Relaxed structures: amorphous SiO2/HfO2 with an oxide layer of 75% Ge and 25% Ga

Each slab has the added oxide between SiO2 below and HfO2 above. Learned potentials melted, quenched and relaxed it. DFT then relaxed only its middle, for up to 12 steps.

A slab (Ga2Ge6Hf24O111Si24), relaxed in r2SCAN:
167
Lattice="10.5 0 0 0 10.5 0 0 0 29" pbc="T T F"
O 7.487 4.775 5.168
O 4.785 4.361 5.278
O 6.222 2.207 5.44
O 2.153 3.563 5.637
O 9.976 4.324 5.602
O 9.567 6.902 5.633
Si 6.265 3.812 5.726
O 0.274 1.742 5.927
Si 8.825 5.439 5.931
O 1.538 8.068 5.853
O 9.984 9.557 6.022
O 6.051 10.086 6
O 8.296 1.01 6.094
Si 0.625 3.317 6.172
Si 3.409 4.463 6.16
O 2.889 5.972 6.182
O 4.306 8.141 6.257
Si 6.728 1.001 6.424
Si 10.488 8.053 6.371
Si 9.77 0.587 6.515
Si 2.859 7.511 6.622
Si 5.507 8.925 7.003
O 6.395 3.799 7.347
O 8.242 5.737 7.418
O 6.797 7.999 7.442
O 0.604 3.731 7.726
O 3.838 4.085 7.694
O 0.049 7.833 8.023
O 9.853 0.628 8.122
O 6.477 1.127 8.052
Si 7.15 6.618 8.235
O 2.609 7.785 8.206
O 4.895 9.647 8.322
Si 5.287 4.387 8.356
O 5.663 5.964 8.423
Si 1.305 8.428 8.939
O 1.492 10.05 8.9
Si 5.772 0.201 9.175
Si 0.383 0.651 9.348
Si 0.458 3.66 9.309
O 9.45 4.221 9.617
O 0.894 2.142 9.669
O 7.873 6.485 9.694
O 5.225 3.745 9.832
O 4.802 1.124 10.06
O 6.883 9.925 10.053
O 1.462 4.598 10.197
Si 8.782 5.416 10.508
O 1.083 8.098 10.523
O 10.2 0.153 10.711
Si 5.02 2.515 10.856
O 8.726 8.345 11.19
O 10.103 6.074 11.262
Si 7.468 9.349 11.446
O 9.06 2.211 11.453
Si 0.963 5.176 11.628
O 7.838 4.769 11.659
O 6.329 2.381 11.763
Ge 10.359 8.354 11.764
O 3.807 2.647 11.925
Si 9.552 0.754 12.133
Ge 7.817 3.12 12.217
O 6.295 8.495 12.173
O 8.032 0.078 12.361
O 2.093 6.012 12.42
O 0.433 4.007 12.599
O 10.31 9.801 12.864
O 3.411 0.272 13.097
Si 3.671 1.857 13.347
O 0.262 7.549 13.323
O 10.177 1.503 13.52
O 2.883 8.224 13.592
Si 1.79 7.038 13.655
Si 6.27 8.25 13.787
Ge 0.728 2.871 13.876
O 7.771 3.035 13.995
O 2.408 2.52 14.104
Si 3.629 9.559 14.171
O 4.989 1.939 14.3
O 5.67 6.815 14.264
O 7.786 8.374 14.289
O 5.226 9.342 14.379
Hf 9.403 9.413 14.734
Ge 6.293 2.862 14.972
O 1.61 6.392 15.118
O 5.587 4.381 15.325
O 8.152 0.274 15.391
O 0.077 3.312 15.4
O 3.059 9.949 15.6
Ge 5.905 6.017 15.795
O 0.188 0.192 15.937
Hf 9.297 1.958 16.167
O 9.656 8.025 16.222
O 7.024 2.188 16.415
O 7.457 6.345 16.54
Ga 1.648 9.9 16.658
Hf 0.787 6.502 16.904
Ga 7.06 0.333 16.985
O 4.805 6.255 17.126
Ge 8.274 7.692 17.375
O 6.903 8.991 17.437
O 1.656 8.157 17.529
O 9.285 3.243 17.658
O 8.825 0.652 17.819
O 1.851 5.162 17.882
O 9.527 6.274 18.049
O 2.298 10.44 18.283
O 5.829 0.619 18.455
O 5.963 3.984 18.73
O 9.118 8.578 18.876
Hf 5.356 5.913 18.965
O 6.777 7.307 19.319
O 4.157 7.758 19.288
Hf 5.785 9.114 19.366
O 0.886 2.511 19.49
O 3.671 2.531 19.549
Hf 2.172 4.208 19.521
Hf 2.34 8.579 19.501
Hf 5.862 2.339 19.629
Hf 9.235 3.554 19.553
Hf 9.153 10.488 19.561
Hf 2.3 1.134 19.812
O 7.894 2.076 19.939
Hf 9.489 6.835 19.974
O 0.859 7.396 20.022
O 0.322 4.913 20.218
O 3.869 5.134 20.167
O 8.067 5.085 20.165
O 3.878 10.142 20.241
O 0.624 10.252 20.225
O 7.394 9.967 20.285
O 2.29 3.485 21.829
O 5.792 3.482 21.827
O 9.287 3.484 21.826
O 2.294 8.735 21.833
O 5.787 8.733 21.826
O 9.289 8.732 21.829
O 2.289 0.762 22.025
O 5.788 0.761 22.026
O 9.289 0.759 22.023
O 2.29 6.013 22.023
O 5.79 6.01 22.021
O 9.29 6.012 22.023
Hf 0.539 4.9 22.311
Hf 4.04 4.898 22.309
Hf 7.539 4.898 22.31
Hf 0.539 10.149 22.314
Hf 4.038 10.147 22.315
Hf 7.537 10.148 22.311
Hf 2.289 2.235 23.413
Hf 5.789 2.236 23.414
Hf 9.288 2.236 23.411
Hf 2.291 7.484 23.415
Hf 5.79 7.485 23.411
Hf 9.29 7.485 23.414
O 0.538 1.09 23.838
O 4.037 1.089 23.84
O 7.539 1.09 23.836
O 0.536 3.532 23.785
O 4.04 3.53 23.785
O 7.539 3.532 23.787
O 0.54 6.339 23.838
O 4.041 6.337 23.836
O 7.54 6.339 23.835
O 0.538 8.781 23.789
O 4.043 8.78 23.791
O 7.537 8.781 23.786

A slab (Ga2Ge6Hf24O111Si24), relaxed in r2SCAN:
167
Lattice="10.5 0 0 0 10.5 0 0 0 29" pbc="T T F"
O 8.751 1.072 5.222
O 0.899 1.515 5.339
O 9.747 3.645 5.429
O 7.981 8.925 5.5
O 6.188 0.344 5.7
O 9.071 6.394 5.706
O 3.649 1.097 5.754
Si 9.928 2.061 5.81
Si 7.746 10.481 5.939
O 7.373 4.471 6.078
Si 8.949 4.845 6.211
Si 2.13 1.106 6.337
Si 8.864 7.868 6.381
O 10.311 8.581 6.46
Si 5.07 1.144 6.552
O 5.533 2.681 6.718
O 1.906 10.106 6.914
Si 6.373 3.944 7.229
O 9.815 1.931 7.439
O 8.029 0.079 7.545
O 2.064 2.247 7.471
O 5.334 5.141 7.57
Si 0.784 9.171 7.597
O 9.45 4.824 7.768
O 8.181 7.773 7.866
O 4.922 0.519 8.052
O 1.421 7.861 8.283
Si 9.256 0.728 8.377
O 7.304 3.575 8.523
O 10.433 10.126 8.609
O 3.167 4.187 8.719
Si 4.35 5.271 8.838
Si 2.384 2.801 8.934
O 3.718 6.763 8.918
Si 8.423 4.695 9.06
O 6.059 8.543 9.06
Si 4.997 9.793 9.141
O 3.476 9.237 9.221
Si 7.46 7.688 9.311
Si 2.648 7.859 9.326
O 7.598 6.057 9.499
O 8.641 1.329 9.686
O 0.944 2.917 9.668
O 3.261 1.815 9.885
O 9.32 4.253 10.327
O 5.148 5.132 10.255
O 5.199 0.096 10.532
O 8.024 8.304 10.73
O 1.989 7.623 10.759
Si 0.065 3.378 10.941
Si 4.015 1.06 11.091
Si 8.388 1.546 11.237
O 7.248 2.649 11.484
O 9.801 2.155 11.788
O 7.819 0.193 11.851
Ge 4.909 5.62 11.91
O 3.016 0.214 12.024
O 1.056 4.052 11.973
O 4.706 2.11 12.075
Si 8.324 9.176 12.081
O 3.218 5.814 12.233
Si 2.227 7.127 12.274
O 9.946 9.254 12.285
Si 6.056 2.801 12.535
O 5.697 4.341 12.747
O 5.742 6.82 12.883
O 0.877 6.686 12.998
O 2.993 8.308 13.05
Si 2.903 9.87 13.39
Ga 0.934 4.96 13.512
O 7.71 8.843 13.57
Ge 10.344 9.815 13.904
O 6.539 2.391 14.039
O 1.479 10.275 14.062
O 9.33 0.675 14.301
O 10.079 4.038 14.429
Ge 6.262 6.249 14.508
Ga 9.386 2.378 14.615
O 7.983 6.57 14.582
O 3.969 10.182 14.579
O 4.111 3.248 14.891
Si 8.306 8.117 14.943
O 9.879 8.542 15.017
Si 5.72 3.19 15.241
O 1.86 5.101 15.168
O 6.264 4.707 15.34
O 5.39 7.256 15.633
Ge 3.033 4.046 16.015
Ge 3.323 9.868 16.191
O 2.414 8.375 16.315
O 9.202 2.708 16.389
Hf 0.037 4.405 16.498
O 7.787 8.39 16.507
O 6.009 2.37 16.566
O 1.684 3.073 16.599
O 2.472 0.694 16.808
O 9.428 5.96 16.844
O 4.59 9.577 17.425
O 3.947 4.332 17.457
Hf 5.643 7.782 17.509
O 1.251 5.603 17.819
Hf 8.893 7.401 18.03
Hf 2.089 7.464 18.012
O 0.263 0.685 18.105
O 7.07 6.484 18.226
O 4.051 6.839 18.227
O 7.405 0.632 18.277
Hf 9.072 1.85 18.267
Hf 1.998 1.928 18.307
O 0.223 8.187 18.436
Hf 5.896 2.176 18.5
O 10.469 3.38 18.501
O 3.993 1.475 18.684
O 7.745 3.271 18.84
O 2.402 8.999 19.334
Hf 3.91 5.072 19.438
O 5.882 8.958 19.425
O 8.697 9.012 19.514
Hf 4.042 10.144 19.54
O 2.329 3.654 19.593
O 5.474 3.777 19.599
Hf 0.69 4.868 19.649
Hf 0.33 9.909 19.63
Hf 7.2 5.045 19.661
Ge 7.273 10.055 19.79
O 9.194 5.918 19.86
O 1.985 0.809 20.091
O 9.263 0.942 20.149
O 2.181 6.244 20.092
O 5.862 0.829 20.167
O 5.58 6.135 20.217
O 3.912 4.949 21.739
O 0.42 4.957 21.741
O 7.414 4.95 21.736
O 0.413 10.206 21.736
O 3.914 10.201 21.734
O 7.418 10.2 21.735
O 0.416 2.234 21.927
O 3.915 2.227 21.931
O 7.417 2.226 21.93
O 0.417 7.482 21.93
O 3.915 7.476 21.933
O 7.417 7.476 21.931
Hf 2.163 1.115 22.217
Hf 5.665 1.113 22.218
Hf 9.167 1.114 22.22
Hf 2.165 6.364 22.225
Hf 5.665 6.363 22.222
Hf 9.168 6.365 22.221
Hf 0.417 3.7 23.322
Hf 3.915 3.698 23.322
Hf 7.416 3.698 23.32
Hf 3.917 8.95 23.319
Hf 7.418 8.949 23.32
Hf 0.417 8.952 23.32
O 2.164 2.55 23.746
O 5.666 2.55 23.744
O 9.168 2.551 23.748
O 2.166 4.993 23.701
O 5.664 4.991 23.694
O 9.163 4.992 23.692
O 2.166 7.803 23.749
O 5.666 7.801 23.745
O 9.167 7.801 23.747
O 2.164 10.244 23.689
O 5.665 10.242 23.691
O 9.164 10.243 23.695

A slab (Ga2Ge6Hf24O111Si24), relaxed in r2SCAN:
167
Lattice="10.5 0 0 0 10.5 0 0 0 30" pbc="T T F"
O 8.5 3.417 5.325
O 6.526 1.433 5.843
Si 7.221 2.867 6.244
O 3.839 0.305 6.412
O 5.876 3.805 6.457
Si 9.366 3.855 6.714
Si 5.399 0.698 6.809
O 0.466 3.497 6.934
O 9.153 5.465 6.866
O 6.089 9.77 7.077
O 1.533 9.385 7.264
Si 2.679 0.043 7.56
O 8.234 2.994 7.596
O 3.312 3.668 7.557
O 7.688 7.738 7.655
O 1.906 1.447 7.792
Si 4.943 3.433 7.768
Si 1.785 3.06 7.859
O 5.182 1.82 7.999
Si 8.811 6.591 7.987
O 10.291 7.312 8.179
Si 6.584 8.789 8.244
Si 1.046 8.331 8.443
O 5.672 4.279 8.947
O 2.461 7.602 8.886
O 5.242 8.067 8.867
O 3.459 9.999 8.906
O 8.081 5.749 9.185
O 7.314 9.8 9.293
O 1.367 3.552 9.355
Si 3.756 8.474 9.438
O 0.505 9.265 9.657
Si 6.754 5.069 9.92
O 7.338 3.824 10.767
O 6.03 6.219 10.904
Si 7.607 9.928 10.86
Si 1.25 3.43 11.015
O 4.03 8.129 10.999
O 7.473 1.014 11.136
Si 0.133 9.115 11.197
O 9.065 9.435 11.343
O 0.757 4.921 11.435
O 6.559 8.838 11.422
O 2.752 3.098 11.62
O 0.459 7.58 11.586
Si 5.5 7.639 11.59
O 0.099 2.426 11.69
Si 7.076 2.499 11.656
O 5.448 2.388 11.816
O 1.082 10.159 11.974
Si 0.59 6.188 12.393
Si 3.955 2.347 12.462
O 3.417 0.801 12.594
O 8.164 2.785 12.868
Si 9.671 2.144 13.06
Si 2.215 10.307 13.122
O 5.288 7.632 13.222
O 9.747 6.139 13.335
O 1.9 6.25 13.356
O 2.536 8.762 13.534
O 9.258 0.627 13.55
O 6.766 10.113 13.741
O 4.276 3.175 13.848
O 0.091 2.675 14.295
O 1.589 0.433 14.438
Si 2.101 7.476 14.403
O 8.826 8.734 14.401
Ge 5.586 8.953 14.36
Si 8.232 10.249 14.448
Ge 9.575 7.219 14.711
O 4.334 10.1 14.841
Si 5.169 3.549 15.149
O 6.511 4.504 15.081
O 0.699 7.589 15.25
O 3.317 7.146 15.427
Ge 0.916 1.638 15.518
O 8.445 6.282 15.706
O 6.122 8.213 15.821
O 7.898 0.374 15.943
O 5.613 2.243 15.918
O 4.053 4.367 16.083
O 2.781 1.758 16.181
Si 7.697 4.861 16.159
Ge 3.562 0.129 16.308
O 8.742 3.658 16.431
O 10.461 0.62 16.546
O 0.927 3.151 16.682
Ge 3.604 6.068 16.737
Ga 6.474 1.109 16.971
O 2.32 9.662 16.97
Ga 2.75 3.39 17.197
O 8.715 8.566 17.25
Hf 7.125 7.468 17.296
O 4.874 0.213 17.497
O 2.221 5.317 17.5
O 7.132 5.411 17.564
Ge 9.965 3.367 17.657
O 4.919 6.432 17.747
Hf 9.123 10.425 17.841
O 7.203 0.484 18.541
O 9.631 1.976 18.635
O 3.588 3.399 18.827
O 6.564 3.186 18.949
Hf 1.841 9.691 18.904
O 10.462 4.341 19.012
O 6.642 8.395 19.005
O 1.484 7.51 19.111
Hf 5.397 4.804 19.209
O 3.702 8.905 19.188
O 10.353 9.634 19.21
Hf 5.381 9.938 19.441
O 2.405 0.971 19.643
Hf 1.671 5.408 19.617
O 3.605 5.828 19.994
O 8.976 6.779 20.032
O 6.308 5.925 20.413
O 5.191 1.091 20.565
Hf 3.418 2.389 20.622
Hf 6.923 2.314 20.679
Hf 10.012 2.682 20.658
Hf 10.405 7.963 20.654
Hf 7.281 7.561 20.759
Hf 3.243 7.661 20.76
O 8.636 1.313 20.866
O 1.654 3.569 20.98
O 5.087 3.644 21.081
O 8.549 3.829 21.148
O 1.755 9.105 21.134
O 5.212 8.762 21.159
O 1.393 6.451 21.25
O 8.68 8.991 21.258
O 3.388 2.576 22.81
O 6.885 2.58 22.812
O 10.391 2.583 22.808
O 3.39 7.827 22.801
O 6.89 7.831 22.805
O 10.389 7.833 22.809
O 3.389 5.102 22.997
O 6.891 5.106 23
O 10.388 5.11 23.006
O 3.391 10.354 23.003
O 6.892 10.359 22.998
O 10.391 10.359 22.995
Hf 1.636 3.991 23.292
Hf 5.139 3.987 23.291
Hf 8.64 3.993 23.293
Hf 1.64 9.242 23.287
Hf 5.141 9.241 23.287
Hf 8.641 9.242 23.288
Hf 3.39 1.325 24.394
Hf 6.891 1.324 24.393
Hf 10.391 1.326 24.39
Hf 3.391 6.575 24.385
Hf 6.891 6.578 24.388
Hf 10.39 6.58 24.394
O 1.639 0.176 24.816
O 5.143 0.178 24.815
O 8.641 0.177 24.816
O 1.636 2.618 24.766
O 5.136 2.62 24.77
O 8.642 2.618 24.763
O 1.642 5.429 24.817
O 5.14 5.428 24.811
O 8.638 5.43 24.822
O 1.642 7.87 24.76
O 5.139 7.87 24.759
O 8.639 7.872 24.761

A slab (Ga2Ge6Hf24O111Si24), relaxed in r2SCAN:
167
Lattice="10.5 0 0 0 10.5 0 0 0 29" pbc="T T F"
O 1.021 2.878 5.313
O 8.848 3.365 5.293
O 9.662 0.844 5.443
O 8.934 8.699 5.44
O 3.728 3.622 5.478
O 1.872 5.429 5.499
O 8.555 5.945 5.522
O 5.6 1.878 5.781
Si 10.038 2.383 5.832
O 6.349 4.383 5.774
Si 2.183 3.877 5.908
Si 7.954 4.515 6.039
O 3.03 7.819 6.127
Si 5.149 3.364 6.226
Si 9.135 7.288 6.242
Si 8.817 10.15 6.175
O 4.617 9.996 6.295
O 7.244 10.468 6.292
O 0.26 7.228 6.419
Si 1.817 6.752 6.455
Si 5.798 0.552 6.671
Si 4.233 8.568 6.962
O 5.679 7.827 7.157
O 10.024 2.492 7.46
O 2.139 3.711 7.529
O 8.223 7.359 7.6
O 8.171 4.303 7.654
O 9.385 9.998 7.676
O 4.959 3.397 7.854
O 2.187 6.271 7.966
O 5.723 0.973 8.253
Si 6.803 7.678 8.326
Si 9.48 3.697 8.402
O 0.044 4.913 8.505
O 3.749 8.803 8.476
O 1.15 9.013 8.473
Si 1.66 4.864 8.561
Si 10.202 9.527 8.957
Si 5.238 2.326 9.061
O 6.931 9.069 9.219
O 6.425 6.511 9.368
Si 2.464 8.874 9.428
O 9.577 8.207 9.692
O 9.165 3.106 9.844
O 3.985 1.898 10.02
O 10.207 0.18 10.085
O 6.308 2.973 10.098
O 2.075 4.557 10.065
O 2.794 10.165 10.316
O 2.162 7.67 10.45
Ge 6.569 9.368 10.898
Si 3.875 0.623 11.037
Si 6.574 6.53 10.985
O 5.48 0.145 11.154
Si 9.214 7.917 11.225
O 8.16 6.725 11.353
Si 9.268 3.141 11.457
O 5.872 5.218 11.522
Si 6.35 3.657 11.587
O 5.913 7.914 11.578
Si 9.788 0.216 11.655
Si 1.691 4.449 11.652
O 8.458 9.458 11.65
O 0.18 3.83 11.838
O 9.117 1.608 11.979
O 7.908 3.791 12.029
Si 1.639 7.473 11.983
O 0.021 7.757 12.092
O 2.853 3.546 12.253
O 1.779 5.921 12.286
O 3.291 0.689 12.541
O 0.544 10.406 12.547
O 5.345 2.881 12.582
O 2.447 8.47 12.942
Si 4.021 3.48 13.383
Ge 2.103 10.145 13.361
O 4.464 4.862 14.073
O 3.433 2.56 14.59
O 1.548 4.645 14.611
O 9.668 0.266 15.025
O 8.134 8.156 14.958
O 2.098 10.343 15.048
O 9.038 5.457 15.058
O 6.537 0.174 15.411
Ge 0.222 5.467 15.43
O 0.741 7.148 15.526
Ge 2.153 3.31 15.62
O 0.705 2.438 15.716
O 6.236 3.235 15.792
Hf 4.907 4.728 16.019
Hf 8.319 9.773 15.977
Hf 0.631 0.569 16.309
Ge 6.45 1.629 16.343
O 6.039 6.414 16.265
Hf 7.971 6.679 16.259
O 3.478 6.155 16.691
O 3.278 3.7 16.938
Ga 1.931 7.152 16.882
O 0.426 4.857 17.07
O 7.995 1.338 17.186
O 10.265 9.495 17.28
O 3.053 8.506 17.43
O 2.358 1.081 17.547
O 5.155 1.366 17.554
O 7.986 8.365 17.59
Hf 3.837 10.239 17.796
O 8.34 5.389 17.937
Hf 4.737 7.055 18.063
O 5.306 4.889 18.179
O 5.445 8.969 18.197
O 10.414 1.58 18.346
O 0.989 6.988 18.492
Ga 3.295 4.495 18.787
Hf 10.377 5.201 18.93
Hf 8.494 1.604 19.074
Hf 0.126 8.743 19.122
O 6.718 2.871 19.295
O 1.547 3.853 19.258
Hf 7.008 4.942 19.326
Hf 7.14 8.823 19.348
Hf 1.603 1.635 19.35
Ge 5.373 1.663 19.435
O 6.428 6.902 19.421
O 6.719 0.371 19.491
O 3.601 6.33 19.509
O 1.44 10.132 19.588
O 4.019 0.317 19.666
O 3.982 2.946 19.674
O 9.087 3.561 19.692
O 9.011 10.082 19.684
O 9.328 6.967 19.759
O 0.073 1.598 21.308
O 5.326 1.601 21.328
O 0.074 5.093 21.312
O 5.324 5.099 21.327
O 0.074 8.598 21.31
O 5.327 8.595 21.326
O 2.798 1.597 21.515
O 8.045 1.594 21.511
O 2.8 5.093 21.517
O 8.045 5.096 21.505
O 2.801 8.598 21.516
O 8.046 8.594 21.502
Hf 3.916 3.345 21.813
Hf 9.163 3.345 21.79
Hf 3.917 6.846 21.81
Hf 9.164 6.845 21.79
Hf 3.914 10.348 21.809
Hf 9.162 10.344 21.789
Hf 1.321 1.595 22.898
Hf 6.581 1.593 22.909
Hf 1.326 5.092 22.9
Hf 6.581 5.094 22.906
Hf 1.325 8.596 22.897
Hf 6.583 8.592 22.905
O 0.031 3.344 23.265
O 2.473 3.342 23.334
O 5.287 3.349 23.286
O 7.729 3.346 23.323
O 0.032 6.846 23.264
O 2.472 6.845 23.326
O 5.285 6.846 23.286
O 7.73 6.845 23.321
O 2.471 10.345 23.33
O 5.285 10.348 23.281
O 7.729 10.339 23.323
O 0.029 10.35 23.263

A slab (Ga2Ge6Hf24O111Si24), relaxed in r2SCAN:
167
Lattice="10.5 0 0 0 10.5 0 0 0 29" pbc="T T F"
O 0.058 4.29 5.135
O 0.013 8.662 5.127
O 9.067 2.102 5.243
O 8.322 10.027 5.206
O 1.52 6.485 5.378
O 8.272 7.332 5.401
O 6.614 1.457 5.524
O 2.605 4.09 5.5
O 2.578 8.879 5.466
O 8.034 4.657 5.597
Si 9.26 3.594 5.804
Si 9.034 8.709 5.776
Si 8.101 0.973 5.879
Si 1.323 4.971 5.874
Si 1.286 8.006 5.855
O 4.821 10.1 5.89
O 4.25 2.17 5.984
O 4.728 7.453 6.021
O 4.949 4.838 6.322
Si 3.943 8.838 6.317
Si 5.319 1.043 6.38
Si 3.852 3.66 6.412
Si 8.076 6.075 6.404
Si 5.199 6.271 7.027
O 6.773 6.34 7.288
O 9.481 3.463 7.421
O 9.126 8.83 7.401
O 8.233 0.871 7.502
O 1.112 4.947 7.502
O 9.29 6.03 7.486
O 1.049 8.034 7.468
O 3.565 8.89 7.896
O 5.707 0.946 7.97
O 3.523 3.583 7.972
Si 10.117 4.784 8.125
Si 10.39 8.672 8.403
O 4.507 6.543 8.474
Si 7.152 0.854 8.721
O 1.491 1.993 8.749
O 0.022 10.251 8.731
Si 4.147 7.965 9.085
Si 2.752 2.968 9.275
O 5.543 8.568 9.544
Si 1 0.681 9.56
O 7.466 2.172 9.649
O 7.524 10.044 9.598
O 9.824 5.159 9.697
O 7.882 7.266 9.69
O 10.35 7.793 9.746
O 2.285 10.254 9.787
Si 7.021 8.589 10.121
O 3.738 2.04 10.225
O 2.221 4.149 10.277
Si 9.306 6.642 10.253
O 3.143 7.879 10.354
O 0.358 1.062 11.011
Si 2.731 9.303 10.998
Si 7.237 2.334 11.243
Si 4.388 1.151 11.422
O 5.967 1.337 11.489
O 4.076 10.066 11.484
O 6.999 8.563 11.732
Si 2.436 4.587 11.849
O 6.903 3.814 11.879
O 9.185 6.635 11.859
O 3.989 4.904 12.082
O 1.538 9.227 12.08
O 8.408 1.963 12.295
Ge 0.453 0.066 12.447
O 1.494 5.818 12.379
O 1.899 3.35 12.777
Ga 5.573 4.73 12.845
O 3.839 1.625 12.885
Hf 7.861 7.499 13.061
O 9.45 9.932 13.079
O 6.626 6.095 13.446
Si 2.434 2.1 13.617
O 1.285 0.961 13.692
Si 1.038 6.138 13.913
Hf 7.734 2.955 13.961
O 0.536 7.678 14.141
O 5.75 3.374 14.165
Ge 8.455 0.072 14.431
O 6.932 1.112 14.464
O 10.401 5.136 14.545
O 7.474 8.997 14.466
O 2.434 5.973 14.821
O 9.269 1.731 14.875
Hf 4.933 1.692 15.14
O 3.06 2.33 15.062
O 4.236 10.315 15.573
Ga 10.459 8.337 15.704
O 7.898 3.949 15.797
O 8.973 7.139 15.872
O 9.302 9.873 15.915
O 5.638 7.724 16.317
Hf 9.447 5.144 16.356
Ge 2.302 5.579 16.504
Hf 7.499 8.356 16.453
Ge 4.914 9.27 16.73
Hf 9.844 1.833 16.828
O 2.41 3.937 16.842
O 5.301 2.403 16.923
O 0.731 6.272 17.057
O 1.067 8.857 17.114
O 6.518 10.093 17.097
O 1.413 1.327 17.348
O 10.254 3.608 17.276
O 7.958 1.884 17.704
Hf 6.767 3.59 17.827
O 3.193 6.454 17.768
O 8.107 5.412 17.998
Ge 0.979 10.337 18.125
Hf 3.201 2.811 18.233
O 3.974 8.931 18.2
O 9.816 0.34 18.36
O 8.188 8.546 18.394
O 4.771 4.228 18.483
Hf 1.486 7.412 18.723
Hf 7.821 0.123 18.778
O 3.575 1.021 19.053
Hf 4.42 5.884 19.474
O 6.203 6.581 19.495
Hf 8.314 6.774 19.523
O 1.447 9.435 19.541
Ge 4.262 10.043 19.536
O 10.379 6.841 19.639
O 5.995 10.222 19.689
O 6.873 3.296 19.764
O 2.287 3.429 19.805
O 2.613 6.691 20.263
O 8.145 0.683 20.705
O 3.515 9.502 21.019
O 0.275 1.227 21.056
O 10.475 4.585 21.24
O 8.173 5.625 21.219
O 4.756 4.84 21.335
O 8.345 8.456 21.275
O 5.661 8.214 21.416
Hf 1.264 3.008 21.581
Hf 6.248 3.321 21.602
Hf 1.55 10.163 21.616
Hf 6.69 10.06 21.684
O 5.553 1.399 21.757
Hf 1.156 6.27 21.838
O 0.698 8.239 21.953
O 2.577 1.559 22.108
Hf 6.827 6.743 22.364
Hf 9.247 1.244 22.526
O 7.881 2.74 22.648
O 2.192 4.465 22.587
Hf 9.036 4.552 22.744
Hf 4.035 8.379 22.819
O 2.739 6.793 23.045
Hf 9.42 8.523 22.985
O 6.758 4.815 23.05
O 0.068 10.295 23.137
Hf 4.163 1.15 23.189
O 10.344 2.933 23.169
Hf 4.046 5.053 23.15
O 10.119 6.212 23.23
O 8.07 10.201 23.192
O 2.841 9.942 23.349
O 5.354 9.96 23.31
O 5.124 6.765 23.583
O 4.493 3.1 23.664
O 7.886 7.501 23.757
